Relaxed structures: amorphous Ge22Ag6Se43Te29

A learned potential made each cell by melting and quenching, and DFT then relaxed it at 0 K.

A cell of the glass, with its volume free (6 Ag, 22 Ge, 43 Se and 29 Te atoms), relaxed in r2SCAN+rVV10:
100
Lattice="14.5868 0 0 0 14.5868 0 0 0 14.5868" pbc="T T T"
Se 3.685 11.173 0.171
Te 1.47 7.818 0.529
Ge 14.48 5.615 0.668
Se 11.693 2.065 1.025
Ge 10.18 0.251 1.213
Te 6.471 5.253 1.378
Se 12.286 6.108 1.491
Se 7.206 12.036 1.456
Se 1.281 4.03 1.681
Te 11.474 12.621 1.705
Se 8.963 4.489 1.804
Ge 6.032 10.035 1.995
Te 0.17 10.888 2.284
Se 8.191 0.83 2.477
Se 13.289 1.101 2.495
Se 3.693 6.59 3.019
Se 3.291 0.817 3.127
Se 4.044 10.133 3.291
Ge 14.165 3.206 3.437
Se 7.261 8.585 3.405
Se 10.841 9.274 3.439
Se 8.862 2.832 3.454
Se 3.682 13.094 3.583
Te 0.253 8.377 3.869
Ge 10.897 11.599 4.01
Te 4.513 4.261 4.089
Ge 1.46 12.283 4.074
Ge 5.016 8.15 4.21
Ge 1.292 1.537 4.387
Se 0.122 14.073 4.804
Te 5.518 1.414 4.998
Se 6.684 5.203 4.97
Ge 12.613 9.179 5.028
Te 8.762 12.539 5.14
Se 10.181 14.585 5.611
Se 12.627 11.47 5.684
Se 1.898 10.686 5.872
Te 0.844 6.288 6.023
Se 1.962 2.589 6.433
Te 11.866 3.944 6.461
Se 5.645 11.946 6.53
Se 4.677 8.1 6.555
Se 7.287 2.072 6.98
Ge 5.914 6.117 7.008
Se 11.877 8.062 7.023
Ge 3.806 1.245 7.057
Te 8.584 9.056 7.058
Ag 9.174 4.03 7.179
Ge 13.21 6.112 7.319
Ge 3.417 11.83 7.327
Ag 0.801 8.595 7.424
Se 13.243 0.392 7.783
Se 2.524 13.987 7.831
Ge 10.953 14.303 7.873
Se 4.351 4.835 8.206
Te 8.214 6.532 8.21
Ge 5.43 2.692 8.357
Te 6.997 10.817 8.447
Ge 12.944 2.643 8.494
Se 10.583 12.083 8.649
Se 9.603 1.166 9.218
Se 3.393 10.37 9.235
Se 14.479 12.426 9.344
Te 0.544 3.626 9.382
Te 0.754 10.068 9.673
Te 13.653 6.029 9.905
Ge 11.352 2.377 10.315
Te 11.573 8.383 10.447
Se 6.455 2.482 10.48
Ag 12.533 10.962 10.513
Te 7.006 13.76 10.513
Te 5.536 8.092 10.745
Ge 9.412 12.704 10.668
Se 10.208 4.391 10.832
Te 2.928 7.089 11.032
Se 3.571 13.135 11.327
Te 8.696 10.356 11.611
Ag 0.304 13.409 11.697
Te 7.237 6.287 11.919
Te 6.049 11.554 11.914
Te 12.709 0.977 12.014
Se 2.77 2.252 12.153
Te 4.947 3.573 12.248
Ge 10.921 13.687 12.375
Ag 2.234 11.179 12.452
Se 11.25 8.038 13.007
Te 0.434 9.158 12.972
Se 12.076 11.767 13.048
Ge 3.16 0.079 13.069
Se 13.84 4.933 13.052
Te 9.75 4.102 13.357
Te 2.983 5.884 13.421
Ge 11.732 5.813 13.75
Se 9.097 14.506 13.703
Ag 0.008 11.806 14.116
Se 1.058 14.257 14.077
Ge 5.576 12.584 14.385
Se 5.124 0.293 14.457
Te 7.56 7.298 14.497
Se 5.247 9.229 14.458

A cell of the glass, with its volume free (6 Ag, 22 Ge, 43 Se and 29 Te atoms), relaxed in r2SCAN+rVV10:
100
Lattice="14.5822 0 0 0 14.5822 0 0 0 14.5822" pbc="T T T"
Se 6.904 10.152 0.268
Se 12.473 9.663 0.414
Se 2.577 1.587 0.556
Se 6.112 14.04 0.77
Se 9.497 6.997 1.085
Ge 14.28 11.165 1.109
Ge 9.681 4.524 1.236
Se 9.511 0.9 1.529
Se 13.677 6.094 1.452
Se 10.621 10.541 1.613
Te 13.085 2.08 1.74
Te 6.132 3.987 1.723
Ge 6.406 11.873 1.795
Ge 12.064 4.5 2.33
Te 3.034 5.857 2.3
Se 3.62 0.822 2.512
Ge 7.593 0.017 2.628
Te 5.726 6.588 2.641
Se 4.295 11.078 2.594
Te 1.816 8.208 2.792
Ge 11.242 0.98 3.192
Ge 9.494 7.24 3.381
Se 8.022 12.388 3.449
Se 11.803 13.273 3.506
Te 14.459 10.835 3.759
Se 11.713 7.965 3.98
Se 8.205 9.114 4.022
Te 14.301 13.577 4.011
Se 2.844 2.438 4.11
Se 8.868 5.186 4.374
Te 6.551 1.414 4.537
Te 5.165 9.702 4.614
Se 12.443 4.521 4.745
Te 0.35 4.876 5.204
Se 3.015 13.452 5.297
Te 6.412 5.496 5.396
Te 0.755 7.561 5.356
Te 10.66 2.109 5.473
Te 8.592 0.337 6.039
Ge 2.7 1.093 6.091
Ge 11.258 8.02 6.269
Se 3.228 10.081 6.287
Te 3.469 5.343 6.618
Te 8.69 8.849 6.713
Se 9.315 11.311 6.892
Ge 14.53 13.155 6.881
Se 12.852 9.577 7.153
Te 0.374 1.289 7.281
Ge 3.778 12.273 7.276
Se 6.13 12.629 7.261
Ag 3.89 7.918 7.546
Se 4.519 1.375 7.604
Se 12.179 13.487 7.615
Te 10.931 5.9 7.736
Se 7.108 4.128 7.807
Ge 11.438 11.284 7.984
Ge 4.796 3.709 8.109
Ag 7.04 6.311 9.223
Se 9.461 7.41 9.202
Te 11.132 2.128 9.415
Te 2.309 12.087 9.363
Ag 1.515 0.095 9.474
Se 1.138 5.785 9.459
Ge 6.774 13.096 9.543
Se 9.087 13.802 9.473
Se 13.115 3.652 9.9
Se 4.859 7.63 9.934
Se 0.978 9.255 10.246
Se 11.235 10.633 10.26
Se 4.156 3.713 10.442
Ge 3.329 5.936 10.463
Se 7.197 10.916 10.486
Se 9.026 2.909 10.678
Ge 9.337 11.887 10.862
Te 5.646 0.219 11.047
Ge 0.454 7.223 11.247
Ag 3.674 13.035 11.51
Ge 14.046 2.329 11.716
Se 1.66 1.19 11.832
Te 14.544 10.981 11.876
Te 12.37 0.376 11.988
Te 7.258 8.052 12.127
Se 12.919 7.219 12.227
Te 7.587 5.305 12.388
Se 9.651 8.849 12.734
Se 8.777 2.091 12.861
Te 2.384 6.501 12.994
Ag 7.513 14.351 13.042
Se 9.613 12.664 13.132
Se 0.19 3.841 13.429
Te 3.572 8.959 13.489
Se 10.94 4.538 13.583
Te 5.366 4.33 13.706
Ge 13.056 5.461 13.839
Ge 1.452 14.411 13.886
Ag 11.333 1.937 14.022
Ge 1.509 10.584 13.973
Se 3.012 12.563 14.031
Te 13.611 13.391 14.206
Ge 9.186 10.577 14.292

A cell of the glass, with its volume free (6 Ag, 22 Ge, 43 Se and 29 Te atoms), relaxed in r2SCAN+rVV10:
100
Lattice="14.4513 0 0 0 14.4513 0 0 0 14.4513" pbc="T T T"
Ge 3.994 0.216 0.145
Te 10.772 5.385 0.062
Te 8.647 8.518 0.17
Se 7.388 12.392 0.285
Se 11.069 11.9 1.02
Ge 8.903 10.858 1.291
Ge 6.713 1.272 1.392
Se 8.627 14.313 1.391
Se 12.937 8.341 1.927
Te 4.682 11.062 1.859
Te 0.215 12.592 1.944
Te 7.026 7.184 1.959
Se 6.913 3.545 2.052
Ge 0.982 5.17 2.061
Ag 4.275 7.679 2.173
Se 10.352 1.872 2.347
Ge 12.837 10.817 2.306
Se 4.814 0.222 2.396
Se 13.512 3.82 2.549
Se 3.077 4.127 2.571
Se 2.549 9.684 2.637
Se 10.195 5.74 2.685
Ge 13.632 1.205 2.941
Ge 9.05 3.741 3.072
Te 0.273 7.331 3.556
Ag 6.223 9.288 3.648
Se 1.475 0.837 3.777
Te 8.425 10.943 3.818
Se 10.338 9.332 4.326
Ge 2.228 2.944 4.51
Se 12.087 10.889 4.6
Ge 10.535 1.542 4.752
Te 3.942 6.511 4.779
Ge 2.943 10.184 5.018
Se 12.788 1.413 5.291
Te 6.676 6.705 5.285
Se 5.007 11.191 5.311
Se 9.675 13.876 5.319
Se 9.055 3.304 5.435
Se 1.194 11.728 5.424
Se 0.901 4.458 5.711
Te 7.169 14.21 5.68
Se 4.033 2.546 6.03
Se 2.725 8.185 6.317
Te 13.129 8.497 6.342
Te 11.509 4.856 6.809
Se 8.697 10.925 7.122
Se 6.309 4.984 7.244
Se 13.158 12.872 7.543
Se 9.193 7.541 7.616
Te 2.84 4.055 7.771
Ag 4.508 11.352 7.805
Ge 0.976 12.222 7.756
Ge 7.771 12.966 7.914
Te 13.527 6.364 8.138
Te 12.324 10.509 8.336
Se 5.761 8.683 8.404
Se 2.537 13.937 8.419
Ge 8.062 5.671 8.688
Ge 8.036 9.319 8.761
Te 9.997 3.902 8.885
Se 9.478 14.308 8.867
Te 0.077 2.54 8.959
Se 0.931 10.288 9.221
Se 4.922 3.273 9.579
Se 6.386 12.135 9.614
Te 12.17 1.282 9.652
Te 11.299 7.833 9.874
Se 3.122 10.9 10.064
Ge 1.31 0.594 10.25
Te 2.99 6.757 10.384
Ge 4.425 8.917 10.386
Se 7.236 6.16 10.894
Ge 11.755 12.2 10.902
Ge 5.035 5.181 10.974
Te 9.33 9.705 11.003
Ge 8.784 0.103 11.145
Te 6.233 14.051 11.356
Te 14.376 13.163 11.494
Te 13.532 8.305 11.563
Se 2.769 1.905 11.767
Se 8.999 2.383 11.847
Ge 11.412 2.44 11.866
Se 12.088 4.693 11.93
Te 5.908 9.595 12.404
Se 10.291 13.345 12.525
Te 12.299 10.392 12.976
Se 3.335 12.862 13.159
Se 4.899 4.71 13.338
Se 5.792 1.519 13.636
Se 1.964 9.437 13.577
Ge 3.933 10.64 13.809
Te 0.894 5.371 13.91
Ag 0.35 11.457 13.86
Se 12.222 1.609 13.979
Te 3.601 6.866 14.04
Ag 13.111 7.116 14.036
Ag 14.272 14.244 14.043
Te 1.884 1.686 14.185
Ge 12.981 3.924 14.421

A cell of the glass, with its volume free (6 Ag, 22 Ge, 43 Se and 29 Te atoms), relaxed in r2SCAN+rVV10:
100
Lattice="14.5751 0 0 0 14.5751 0 0 0 14.5751" pbc="T T T"
Te 9.928 3.986 0.039
Se 4.489 11.812 0.147
Se 0.484 3.703 0.176
Se 3.736 8.232 0.314
Se 0.705 10.744 0.421
Te 12.691 6.653 0.597
Te 3.916 2.155 0.777
Te 11.906 2.217 0.929
Ge 10.77 12.537 0.861
Se 1.739 7.474 1.315
Se 14.271 14.383 1.421
Ge 13.355 4.401 1.676
Se 7.915 8.226 1.704
Se 8.654 12.039 1.836
Te 5.807 5.84 1.972
Te 3.404 4.449 2.169
Se 7.121 1.2 2.27
Se 3.263 0.403 2.522
Te 12.014 8.449 2.652
Ag 4.64 10.864 2.651
Te 12.686 12.643 2.7
Te 9.86 4.656 2.769
Ge 9.654 7.293 3.013
Ge 8.139 13.818 3.313
Ag 11.085 1.397 3.363
Se 2.288 10.25 3.634
Ge 5.306 0.463 3.666
Se 14.026 5.091 3.89
Te 6.604 9.303 3.915
Ge 5.191 7.115 4.167
Se 10.844 10.788 4.246
Se 6.112 12.85 4.2
Ag 8.339 2.682 4.46
Te 2.513 7.993 4.601
Te 9.527 0.179 5.234
Se 2.24 3.058 5.162
Se 13.079 1.396 5.286
Se 9.165 7.514 5.32
Ge 14.522 3.304 5.409
Te 2.621 13.334 5.414
Se 5.369 1.796 5.616
Se 10.576 4.301 5.916
Te 13.136 7.878 5.962
Se 5.127 5.876 6.184
Ge 3.157 1.141 6.29
Te 7.559 4.832 6.323
Ge 11.704 10.129 6.302
Te 8.151 11.324 6.709
Te 5.792 9.838 6.849
Ag 4.821 12.5 6.942
Ge 11.998 2.741 6.997
Ge 10.785 6.582 7.001
Se 2.679 8.575 7.089
Ag 2.216 11.139 7.188
Se 13.238 11.64 7.31
Se 13.859 4.046 7.604
Se 9.899 9.838 7.894
Te 14.496 8.053 8.449
Se 11.022 1.193 8.505
Te 7.27 3.084 8.47
Se 3.169 1.412 8.669
Te 6.853 13.36 8.735
Te 3.998 3.847 8.967
Se 14.148 14.531 8.968
Te 1.753 13.044 9.296
Se 7.726 7.24 9.402
Ge 12.857 10.883 9.554
Se 1.595 4.475 9.715
Se 12.345 8.589 9.844
Se 4.16 7.017 9.912
Ge 8.125 4.998 10.114
Te 10.734 4.999 10.272
Se 11.097 12.206 10.497
Te 5.299 0.445 10.582
Ge 10.92 2.435 10.567
Te 6.496 11.045 10.626
Ge 0.351 11.53 10.826
Ag 4.024 12.455 11.084
Ge 14.364 0.603 11.24
Ge 6.17 7.176 11.247
Ge 2.534 5.92 11.292
Se 8.887 1.596 11.399
Te 2.476 10.097 11.416
Se 12.922 2.378 11.846
Te 10.182 10.404 12.043
Se 1.761 1.378 12.182
Se 6.887 5.071 12.167
Se 0.635 6.942 12.298
Te 8 12.448 12.501
Se 13.801 13.035 12.471
Se 6.149 8.992 12.679
Se 6.355 14.526 12.97
Se 3.561 4.993 13.23
Te 3.075 13.893 13.46
Se 10.64 14.18 13.752
Ge 8.595 1.231 13.869
Ge 2.856 10.277 14.072
Ge 1.517 5.758 14.202
Se 11.435 10.519 14.257
Ge 0.782 13.032 14.384

A cell of the glass, with its volume free (6 Ag, 22 Ge, 43 Se and 29 Te atoms), relaxed in r2SCAN+rVV10:
100
Lattice="14.575 0 0 0 14.575 0 0 0 14.575" pbc="T T T"
Ag 2.276 10.358 0.037
Se 6.006 11.484 0.023
Se 13.605 12.106 0.103
Ge 8.848 8.108 0.301
Se 9.256 2.467 0.407
Te 3.706 12.654 0.395
Te 9.496 12.901 0.499
Ge 11.948 13.799 0.618
Te 6.698 2.706 0.781
Se 10.949 9.006 1.027
Ge 9.546 4.736 1.061
Te 1.352 4.949 1.614
Se 11.675 5.585 1.642
Se 14.397 2.929 1.723
Se 7.05 8.458 1.769
Se 2.03 8.76 2.023
Se 3.541 1.986 2.566
Se 12.543 0.099 2.73
Se 8.022 4.717 2.898
Se 13.258 10.69 2.959
Te 4.899 14.514 3.239
Te 12.432 3.818 3.306
Se 1.583 12.716 3.253
Ge 1.033 10.33 3.372
Ge 7.47 6.961 3.551
Ge 13.806 12.901 3.688
Se 8.92 0.263 3.969
Te 2.098 5.084 4.298
Se 10.6 11.312 4.383
Ge 2.378 2.486 4.634
Te 5.185 6.673 4.668
Te 6.366 11.792 4.684
Te 6.76 1.197 4.962
Se 0.16 1.717 5.01
Ge 8.868 12.64 5.024
Se 14.171 6.613 5.069
Se 8.658 8.018 5.388
Se 10.215 4.601 5.541
Se 12.085 7.867 5.535
Se 1.337 10.158 5.763
Se 13.303 13.14 6.009
Ge 11.796 2.838 6.367
Ge 3.046 13.984 6.361
Se 3.652 1.871 6.541
Ge 6.538 7.917 6.507
Ge 0.863 7.95 6.579
Ag 11.701 10.397 6.596
Ge 0.563 0.026 6.684
Ge 6.216 13.649 6.762
Ge 11.298 6.122 7.015
Se 3.003 7.101 7.168
Te 5.344 10.224 7.209
Se 8.629 13.206 7.33
Se 7.465 4.577 7.821
Se 12.913 4.564 7.852
Se 10.369 1.82 8.202
Te 9.618 9.43 8.181
Se 14.287 8.166 8.719
Ag 7.314 11.297 8.697
Te 2.365 5.116 8.78
Te 6.332 6.702 8.782
Te 11.704 13.827 8.751
Se 10.309 7.082 8.992
Te 12.97 11.272 8.959
Te 3.315 13.013 8.958
Te 14.16 0.745 9.13
Te 1.38 10.999 9.052
Te 7.473 1.264 9.535
Te 4.007 8.926 9.515
Se 4.91 1.604 9.884
Ge 11.825 2.991 9.877
Se 1.801 2.422 10.044
Ge 7.994 3.791 9.993
Ge 0.929 6.753 10.291
Ag 9.389 10.648 10.591
Se 10.048 4.382 10.927
Se 13.627 5.408 11.048
Se 7.486 12.463 11.048
Te 11.028 0.394 11.643
Se 6.504 4.559 11.703
Se 5.369 9.174 11.701
Te 12.248 8.301 11.83
Ag 1.6 10.912 11.884
Ge 5.194 2.619 12.007
Se 11.652 10.855 11.99
Ag 8.313 0.342 12.09
Te 3.602 13.063 12.063
Ge 5.693 11.478 12.222
Ge 1.439 2.563 12.342
Te 14.237 13 12.336
Te 1.77 8.24 12.635
Se 8.362 9.633 13.115
Se 3.4 3.574 13.256
Te 14.19 4.255 13.276
Se 6.163 0.97 13.512
Te 1.176 0.354 13.753
Se 8.9 6.047 13.788
Se 12.117 1.182 13.863
Te 13.875 8.209 14.015
Ge 10.313 10.704 14.008

A cell of the glass, with its volume free (6 Ag, 22 Ge, 43 Se and 29 Te atoms), relaxed in r2SCAN+rVV10:
100
Lattice="14.5971 0 0 0 14.5971 0 0 0 14.5971" pbc="T T T"
Te 3.322 1.283 0.232
Se 6.301 12.822 0.182
Te 1.53 7.155 0.304
Te 12.966 14.182 0.389
Se 9.395 8.332 0.559
Ge 10.637 4.006 0.791
Te 8.14 4.727 1.001
Se 0.581 13.047 0.952
Se 3.017 10.688 1.109
Ge 13.365 2.26 1.212
Se 12.376 5.542 1.419
Se 5.491 7.62 1.672
Se 3.448 4.312 2.027
Ge 1.709 0.33 2.054
Te 5.192 0.287 2.084
Se 10.995 2.064 2.12
Ge 3.338 6.699 2.161
Ag 0.885 9.445 2.177
Se 9.546 11.215 2.173
Ge 7.422 12.342 2.224
Se 12.915 9.43 2.374
Ge 4.557 9.595 2.629
Ag 14.007 11.736 3.146
Se 0.191 1.722 3.179
Te 8.146 14.473 3.548
Se 5.841 11.272 3.744
Se 3.222 14.045 3.663
Ge 12.348 5.449 3.798
Te 12.41 13.86 3.82
Ge 10.043 12.749 3.975
Te 2.796 8.34 4.182
Se 14.472 6.457 4.35
Ge 12.952 8.409 4.492
Te 12.059 3.072 4.788
Se 10.959 7.106 4.813
Te 7.284 8.648 5.15
Se 1.072 11.017 5.075
Te 8.462 4.238 5.246
Se 4.839 1.772 5.462
Se 9.589 11.544 5.968
Te 1.245 13.364 6.058
Se 5.098 5.487 6.344
Ge 7.327 6.353 6.314
Ge 6.267 3.391 6.417
Te 13.284 10.049 6.556
Te 13.112 14.16 6.665
Se 10.379 0.736 6.764
Te 5.172 9.033 6.818
Ag 0.102 5.953 6.962
Se 6.882 13.661 7.005
Te 12.882 3.891 7.372
Ge 9.223 13.44 7.386
Te 3.725 1.114 7.714
Te 10.842 9.241 7.853
Te 2.616 4.774 8.196
Te 10.331 4.997 8.208
Te 0.735 8.347 8.253
Ag 14.062 1.506 8.496
Se 7.187 2.765 8.525
Ge 6.157 0.629 8.618
Te 8.038 6.979 8.829
Se 4.07 11.795 8.777
Te 6.204 10.406 9.055
Se 2.751 6.977 9.372
Se 9.753 12.536 9.536
Se 0.798 3.628 9.73
Se 0.642 11.956 9.706
Ge 11.518 8.094 10.049
Se 5.988 6.205 10.152
Ge 0.312 14.307 10.175
Se 9.95 1.756 10.345
Se 11.469 5.716 10.38
Se 2.616 0.322 10.632
Ge 2.766 11.405 10.719
Ge 8.875 14.324 10.811
Se 6.45 14.434 10.831
Ag 5.515 8.614 11.043
Te 13.888 8.573 11.193
Ge 2.235 2.571 11.33
Ag 7.512 4.633 11.409
Se 9.842 9.133 11.442
Se 4.461 3.327 11.705
Se 2.762 9.242 11.774
Se 13.304 11.158 11.98
Te 13.184 0.134 12.091
Ge 9.142 2.999 12.274
Se 3.587 12.617 12.608
Se 3.805 5.358 12.717
Se 11.335 3.58 13.177
Se 7.603 11.461 13.211
Se 12.773 7.37 13.262
Te 9.537 13.736 13.256
Te 0.744 2.858 13.511
Te 8.406 6.485 13.527
Ge 10.961 8.905 13.516
Se 6.134 9.446 13.49
Ge 3.989 10.46 13.492
Se 12.114 10.916 14.028
Te 8.15 1.367 14.105
Ge 2.358 4.712 14.506
